Relaxed crystal structures

CoSi2 (Fm-3m), relaxed in OFR2:
{"group": "Fm-3m", "cell": {"a": 5.315}, "sites": [["Co", "4a", 0, 0, 0], ["Si", "8c", 0.25, 0.25, 0.25]]}

YCoSi2 (P63/mmc), relaxed in r2SCAN:
{"group": "P6_3/mmc", "cell": {"a": 3.863, "c": 9.833}, "sites": [["Co", "2a", 0, 0, 0], ["Y", "2c", "1/3", "2/3", 0.25], ["Si", "4f", "1/3", "2/3", 0.5606]]}
